Relaxed surfaces of MgZnAlScSe5 (R3m)

Miller indices refer to the conventional cell with roughly a = 4.0 Å, c = 47.6 Å. A slab's termination, or an adsorbate's site, needn't be the most stable one. Unless it was free, the lattice is the bulk crystal's, which may come from another functional.

A (0001) slab (1 Al, 1 Mg, 1 Sc, 5 Se and 1 Zn atoms), relaxed in r2SCAN+rVV10 with the first 3 atoms held:
9
Lattice="3.9741 0 0 -1.9871 3.4417 0 0 0 27.9225" pbc="T T F"
Sc 0 0 12.144
Se 1.987 1.147 13.673
Mg 1.987 1.147 16.131
Se 0 0 7.415
Zn 0 2.294 8.151
Se 0 2.294 10.788
Se 0 2.294 17.278
Al 0 2.294 19.646
Se 1.987 1.147 20.553

A (11-20) slab (6 Al, 6 Mg, 6 Sc, 30 Se and 6 Zn atoms), relaxed in r2SCAN+rVV10 with the first 18 atoms held:
54
Lattice="6.8834 0 0 2.2945 15.8147 0 0 0 24.8353" pbc="T T F"
Mg 6.883 0.026 11.424
Se 4.589 1.123 11.424
Al 4.589 3.527 11.424
Se 6.883 4.367 11.424
Se 4.589 7.159 11.424
Zn 6.883 7.925 11.424
Se 6.883 10.477 11.424
Sc 4.589 11.853 11.424
Se 2.294 13.383 11.424
Mg 3.442 0.026 13.411
Se 1.147 1.123 13.411
Al 1.147 3.527 13.411
Se 3.442 4.367 13.411
Se 1.147 7.159 13.411
Zn 3.442 7.925 13.411
Se 3.442 10.477 13.411
Sc 8.031 11.853 13.411
Se 5.736 13.383 13.411
Se 4.437 1.025 7.105
Se 4.409 7.33 7.196
Se 2.488 13.248 7.239
Se 6.927 4.192 7.413
Se 6.794 10.567 7.406
Mg 8.944 15.623 7.551
Sc 4.617 11.84 7.838
Al 4.948 3.158 7.893
Zn 6.402 8.175 8.002
Mg 3.431 0.142 9.302
Zn 3.493 7.749 9.33
Sc 8.04 11.845 9.347
Se 1.074 1.07 9.359
Al 1.087 3.516 9.389
Se 3.45 4.288 9.411
Se 1.13 7.165 9.423
Se 3.399 10.414 9.541
Se 5.823 13.465 9.485
Se 6.841 10.414 15.294
Al 4.529 3.516 15.447
Se 6.892 4.288 15.424
Se 4.572 7.165 15.412
Se 2.382 13.465 15.35
Mg 6.872 0.142 15.533
Se 4.516 1.07 15.476
Zn 6.934 7.749 15.506
Sc 4.598 11.845 15.488
Zn 2.96 8.175 16.833
Al 1.506 3.158 16.942
Sc 8.059 11.84 16.997
Mg 5.503 15.623 17.284
Se 3.485 4.192 17.423
Se 3.352 10.567 17.429
Se 7.851 7.33 17.64
Se 5.93 13.248 17.596
Se 0.996 1.025 17.73

A (0 1 -1 11) slab (8 Al, 8 Mg, 8 Sc, 40 Se and 8 Zn atoms), relaxed in r2SCAN+rVV10 with the first 30 atoms held:
72
Lattice="7.9482 0 0 1.9871 20.2326 0 0 0 24.8159" pbc="T T F"
Sc 1.987 1.394 10.378
Sc 5.961 1.394 10.378
Se 3.974 3.305 10.435
Se 7.948 3.305 10.435
Se 1.987 19.835 10.416
Se 5.961 19.835 10.416
Al 3.974 10.825 10.565
Al 7.948 10.825 10.565
Zn 3.974 15.694 11.515
Zn 7.948 15.694 11.515
Se 1.987 6.799 11.755
Se 5.961 6.799 11.755
Mg 3.974 5.226 11.968
Mg 7.948 5.226 11.968
Se 1.987 10.766 11.986
Se 5.961 10.766 11.986
Se 3.974 13.664 12.83
Se 7.948 13.664 12.83
Se 1.987 1.158 13.125
Se 5.961 1.158 13.125
Se 3.974 17.689 13.106
Se 7.948 17.689 13.106
Sc 1.987 19.48 13.068
Sc 5.961 19.48 13.068
Al 1.987 8.678 13.255
Al 5.961 8.678 13.255
Zn 1.987 13.548 14.205
Zn 5.961 13.548 14.205
Se 3.974 4.653 14.446
Se 7.948 4.653 14.446
Se 7.962 18.923 6.994
Se 3.99 17.632 7.458
Se 5.959 5.446 7.745
Se 1.986 5.494 7.74
Se 1.985 1.817 7.755
Se 5.961 1.872 7.761
Sc 3.938 3.694 7.905
Sc 7.982 3.695 7.905
Zn 2.064 18.726 8.115
Zn 5.924 18.699 8.132
Se 3.981 9.137 8.939
Se 7.938 9.133 8.943
Se 4.042 12.768 9.137
Se 7.913 12.753 9.113
Mg 5.958 7.544 9.177
Mg 1.987 7.576 9.188
Al 1.997 13.849 9.631
Se 5.961 15.984 10.129
Se 1.976 16.073 10.131
Al 5.998 13.682 10.489
Se 3.965 8.752 14.631
Se 7.942 8.751 14.631
Mg 1.994 3.114 14.915
Mg 5.968 3.115 14.916
Sc 4.281 17.229 15.599
Sc 8.254 17.229 15.598
Al 3.966 6.579 15.943
Al 7.94 6.579 15.943
Se 2.241 18.999 15.921
Se 6.215 19.003 15.914
Se 1.429 11.991 16.075
Se 5.409 11.993 16.076
Se 2.423 15.482 16.105
Se 6.395 15.487 16.121
Zn 3.436 13.235 16.454
Zn 7.41 13.244 16.452
Mg 4.04 1.022 17.011
Mg 8.015 1.021 17.012
Se 1.979 6.708 17.204
Se 5.953 6.71 17.202
Se 2.053 2.391 17.34
Se 6.028 2.39 17.339

A (0 1 -1 11) slab (8 Al, 8 Mg, 8 Sc, 40 Se and 8 Zn atoms), relaxed in r2SCAN+rVV10 with the first 30 atoms held:
72
Lattice="7.9482 0 0 1.9871 20.2326 0 0 0 24.8159" pbc="T T F"
Sc 1.987 1.394 10.378
Sc 5.961 1.394 10.378
Se 3.974 3.305 10.435
Se 7.948 3.305 10.435
Se 1.987 19.835 10.416
Se 5.961 19.835 10.416
Al 3.974 10.825 10.565
Al 7.948 10.825 10.565
Zn 3.974 15.694 11.515
Zn 7.948 15.694 11.515
Se 1.987 6.799 11.755
Se 5.961 6.799 11.755
Mg 3.974 5.226 11.968
Mg 7.948 5.226 11.968
Se 1.987 10.766 11.986
Se 5.961 10.766 11.986
Se 3.974 13.664 12.83
Se 7.948 13.664 12.83
Se 1.987 1.158 13.125
Se 5.961 1.158 13.125
Se 3.974 17.689 13.106
Se 7.948 17.689 13.106
Sc 1.987 19.48 13.068
Sc 5.961 19.48 13.068
Al 1.987 8.678 13.255
Al 5.961 8.678 13.255
Zn 1.987 13.548 14.205
Zn 5.961 13.548 14.205
Se 3.974 4.653 14.446
Se 7.948 4.653 14.446
Se 7.975 18.64 7.007
Se 4.002 17.627 7.488
Se 1.986 5.48 7.743
Se 5.959 5.455 7.743
Se 1.984 1.814 7.764
Se 5.961 1.852 7.766
Sc 3.954 3.681 7.903
Sc 7.966 3.682 7.903
Zn 2.054 18.686 8.146
Zn 5.959 18.657 8.166
Se 3.977 9.137 8.943
Se 7.939 9.134 8.946
Se 7.918 12.748 9.097
Se 4.044 12.763 9.123
Mg 5.957 7.543 9.171
Mg 1.985 7.562 9.178
Al 2 13.847 9.655
Se 5.959 15.997 10.123
Se 1.977 16.073 10.13
Al 6.003 13.7 10.433
Se 3.966 8.754 14.631
Se 7.941 8.754 14.631
Mg 1.994 3.113 14.912
Mg 5.968 3.114 14.915
Sc 4.28 17.227 15.598
Sc 8.252 17.229 15.598
Al 3.966 6.577 15.942
Al 7.939 6.578 15.942
Se 2.242 18.994 15.927
Se 6.214 18.998 15.919
Se 1.431 11.987 16.07
Se 5.411 11.989 16.073
Se 2.421 15.475 16.091
Se 6.396 15.482 16.118
Zn 3.438 13.23 16.452
Zn 7.412 13.239 16.452
Mg 4.039 1.022 17.009
Mg 8.016 1.02 17.008
Se 1.979 6.715 17.201
Se 5.953 6.714 17.202
Se 2.053 2.392 17.337
Se 6.029 2.388 17.338

A (1 0 -1 19) slab (12 Al, 12 Mg, 12 Sc, 60 Se and 12 Zn atoms), relaxed in r2SCAN+rVV10 with the first 36 atoms held:
108
Lattice="7.9482 0 0 -1.9871 26.9301 0 0 0 25.9247" pbc="T T F"
Se 0 6.062 11.492
Se 3.974 6.062 11.492
Zn 1.987 7.44 11.546
Zn 5.961 7.44 11.546
Se 0 11.724 11.502
Se 3.974 11.724 11.502
Sc 0 14.39 11.735
Sc 3.974 14.39 11.735
Se 0 17.145 11.845
Se 3.974 17.145 11.845
Mg 1.987 21.374 11.876
Mg 5.961 21.374 11.876
Se 1.987 23.875 12.336
Se 5.961 23.875 12.336
Al 1.987 1.143 12.411
Al 5.961 1.143 12.411
Se 0 2.565 12.405
Se 3.974 2.565 12.405
Se 1.987 8.847 13.513
Se 5.961 8.847 13.513
Se 1.987 14.51 13.523
Se 5.961 14.51 13.523
Zn 0 10.226 13.567
Zn 3.974 10.226 13.567
Sc 1.987 17.175 13.756
Sc 5.961 17.175 13.756
Se 1.987 19.93 13.866
Se 5.961 19.93 13.866
Mg 0 24.16 13.897
Mg 3.974 24.16 13.897
Al 0 3.928 14.432
Al 3.974 3.928 14.432
Se 1.987 5.35 14.426
Se 5.961 5.35 14.426
Se 0 26.661 14.357
Se 3.974 26.661 14.357
Se -0.051 0.971 7.103
Se 4.025 0.97 7.103
Se 0.787 6.748 7.132
Se 3.187 6.748 7.133
Zn 5.961 2.352 7.741
Zn 1.987 2.124 7.788
Se 0.012 11.613 7.764
Se 3.963 11.616 7.764
Se 1.988 18.234 7.978
Se 5.963 18.221 7.985
Se 5.961 4.621 8.116
Sc 0.116 9.116 8.137
Sc 3.857 9.118 8.133
Mg -0.001 19.504 8.617
Mg 3.978 19.503 8.611
Se 1.99 24.188 8.638
Se 5.964 24.188 8.638
Al 1.996 26.527 8.988
Al 5.954 26.527 8.988
Zn 0.1 5.274 9.236
Zn 3.875 5.273 9.236
Se 1.987 3.739 9.39
Se 5.96 8.951 9.543
Sc 5.961 11.759 9.635
Sc 1.987 11.856 9.637
Se 1.988 9.199 9.828
Se 5.961 14.439 9.833
Se 1.987 14.496 9.837
Mg 5.961 16.915 10.116
Mg 1.987 16.964 10.13
Al 0.005 23.873 10.215
Al 3.979 23.862 10.206
Se 0 21.364 10.287
Se 3.974 21.361 10.286
Se 0.001 26.714 10.419
Se 3.975 26.751 10.415
Se -0.002 11.761 15.528
Se 3.972 11.761 15.528
Se 0 17.239 15.58
Se 3.973 17.239 15.58
Zn 1.985 13.205 15.654
Zn 5.959 13.205 15.653
Se -0.001 22.547 15.705
Se 3.973 22.547 15.704
Sc -0.001 19.906 15.879
Sc 3.974 19.905 15.879
Mg -0.002 0.106 16.031
Mg 3.975 0.106 16.031
Se -0.003 7.903 16.348
Se 3.971 7.903 16.348
Se 0.001 2.679 16.492
Se 3.974 2.679 16.492
Mg 1.988 4.336 17.011
Mg 5.962 4.334 17.012
Zn 0.004 15.45 17.142
Zn 3.978 15.449 17.142
Al -0.002 10.091 17.259
Al 3.972 10.091 17.259
Sc 1.987 22.846 17.312
Sc 5.96 22.846 17.313
Se 1.987 20.204 17.659
Se 5.961 20.204 17.659
Al 1.984 7.603 17.806
Al 5.958 7.602 17.807
Se 1.991 14.349 17.794
Se 5.965 14.348 17.794
Se 1.994 25.247 17.755
Se 5.969 25.247 17.755
Se 1.985 10.009 18.677
Se 5.959 10.009 18.677
Se 1.977 5.719 19.048
Se 5.952 5.718 19.048

A (1 0 -1 19) slab (12 Al, 12 Mg, 12 Sc, 60 Se and 12 Zn atoms), relaxed in r2SCAN+rVV10 with the first 36 atoms held:
108
Lattice="7.9482 0 0 -1.9871 26.9301 0 0 0 25.9247" pbc="T T F"
Se 0 6.062 11.492
Se 3.974 6.062 11.492
Zn 1.987 7.44 11.546
Zn 5.961 7.44 11.546
Se 0 11.724 11.502
Se 3.974 11.724 11.502
Sc 0 14.39 11.735
Sc 3.974 14.39 11.735
Se 0 17.145 11.845
Se 3.974 17.145 11.845
Mg 1.987 21.374 11.876
Mg 5.961 21.374 11.876
Se 1.987 23.875 12.336
Se 5.961 23.875 12.336
Al 1.987 1.143 12.411
Al 5.961 1.143 12.411
Se 0 2.565 12.405
Se 3.974 2.565 12.405
Se 1.987 8.847 13.513
Se 5.961 8.847 13.513
Se 1.987 14.51 13.523
Se 5.961 14.51 13.523
Zn 0 10.226 13.567
Zn 3.974 10.226 13.567
Sc 1.987 17.175 13.756
Sc 5.961 17.175 13.756
Se 1.987 19.93 13.866
Se 5.961 19.93 13.866
Mg 0 24.16 13.897
Mg 3.974 24.16 13.897
Al 0 3.928 14.432
Al 3.974 3.928 14.432
Se 1.987 5.35 14.426
Se 5.961 5.35 14.426
Se 0 26.661 14.357
Se 3.974 26.661 14.357
Se -0.044 0.985 7.061
Se 4.017 0.984 7.061
Se 0.783 6.749 7.131
Se 3.191 6.748 7.131
Zn 5.961 2.347 7.738
Zn 1.987 2.143 7.758
Se 0.011 11.613 7.765
Se 3.963 11.613 7.765
Se 1.983 18.238 7.965
Se 5.966 18.221 7.969
Se 5.961 4.616 8.122
Sc 0.113 9.11 8.135
Sc 3.861 9.111 8.134
Mg -0.005 19.52 8.602
Mg 3.979 19.5 8.603
Se 1.96 24.205 8.605
Se 5.987 24.205 8.605
Al 1.985 26.542 8.946
Al 5.962 26.542 8.946
Zn 0.099 5.272 9.234
Zn 3.875 5.272 9.234
Se 1.987 3.736 9.385
Se 5.961 8.959 9.552
Sc 5.961 11.755 9.632
Sc 1.987 11.851 9.634
Se 1.987 9.196 9.826
Se 5.961 14.441 9.837
Se 1.987 14.497 9.841
Mg 5.963 16.918 10.098
Mg 1.986 16.967 10.111
Al 0 23.884 10.193
Al 3.974 23.865 10.205
Se 3.974 21.34 10.283
Se 0 21.373 10.28
Se -0.001 26.725 10.405
Se 3.974 26.841 10.358
Se 0.001 11.759 15.53
Se 3.974 11.759 15.53
Se 0 17.238 15.572
Se 3.974 17.237 15.572
Zn 1.987 13.2 15.651
Zn 5.962 13.2 15.651
Se 0.001 22.549 15.711
Se 3.975 22.548 15.707
Sc 0 19.913 15.883
Sc 3.975 19.912 15.883
Mg -0.001 0.106 16.029
Mg 3.975 0.106 16.029
Se 0 7.9 16.349
Se 3.975 7.9 16.349
Se 0.001 2.679 16.493
Se 3.974 2.679 16.493
Mg 1.987 4.333 17.01
Mg 5.961 4.331 17.011
Zn 0 15.449 17.136
Zn 3.975 15.448 17.136
Al 0.001 10.087 17.26
Al 3.975 10.087 17.26
Sc 1.988 22.847 17.316
Sc 5.962 22.847 17.316
Se 1.988 20.199 17.659
Se 5.961 20.199 17.659
Al 1.988 7.599 17.807
Al 5.962 7.599 17.808
Se 1.987 14.351 17.789
Se 5.962 14.351 17.789
Se 1.987 25.249 17.756
Se 5.96 25.249 17.756
Se 1.988 10.006 18.679
Se 5.962 10.006 18.679
Se 1.99 5.716 19.049
Se 5.964 5.715 19.049
